Relaxed structures: ZrCr6P4

In ZrCr6P4, a fraction x of the Cr atoms was replaced by Mo. Every composition used one cell of 11 atoms with 6 of these sites, and the atoms and the lattice relaxed.

ZrCr6P4 (P-6m2), relaxed in PBEsol (GPAW):
{"group": "P-6m2", "cell": {"a": 7.003, "c": 3.161}, "sites": [["Cr", "3j", 0.5375, 0.0751, 0], ["Cr", "3k", 0.1999, 0.3998, 0.5], ["P", "1c", "1/3", "2/3", 0], ["P", "3k", 0.366, 0.183, 0.5], ["Zr", "1a", 0, 0, 0]]}

ZrCr5MoP4 (Amm2), spin-polarized, unstable to distortion according to a learned potential, relaxed in r2SCAN (VASP) (doubtful):
{"group": "Amm2", "cell": {"a": 3.461, "b": 6.99, "c": 12.294}, "sites": [["Cr", "2b", 0.5, 0, 0.7959], ["Cr", "4d", 0, 0.1981, 0.2673], ["Cr", "4e", 0.5, 0.1959, 0.6018], ["Mo", "2a", 0, 0, 0.465], ["P", "2a", 0, 0, 0.6707], ["P", "2b", 0.5, 0, 0.1804], ["P", "4e", 0.5, 0.2381, 0.4075], ["Zr", "2a", 0, 0, 0.0014]]}

ZrCr3Mo3P4 (P-6m2), spin-polarized, relaxed in r2SCAN (VASP) (doubtful):
{"group": "P-6m2", "cell": {"a": 7.469, "c": 3.323}, "sites": [["Cr", "3j", 0.5375, 0.0751, 0], ["Mo", "3k", 0.1981, 0.3962, 0.5], ["P", "1c", "1/3", "2/3", 0], ["P", "3k", 0.3561, 0.178, 0.5], ["Zr", "1a", 0, 0, 0]]}

ZrCrMo5P4 (Amm2), spin-polarized, relaxed in r2SCAN (VASP) (doubtful):
{"group": "Amm2", "cell": {"a": 3.294, "b": 7.516, "c": 13.08}, "sites": [["Cr", "2a", 0, 0, 0.5363], ["Mo", "2b", 0.5, 0, 0.1993], ["Mo", "4d", 0, 0.1858, 0.7253], ["Mo", "4e", 0.5, 0.204, 0.4017], ["P", "2a", 0, 0, 0.3353], ["P", "2b", 0.5, 0, 0.8251], ["P", "4e", 0.5, 0.2273, 0.5866], ["Zr", "2a", 0, 0, 0.0103]]}
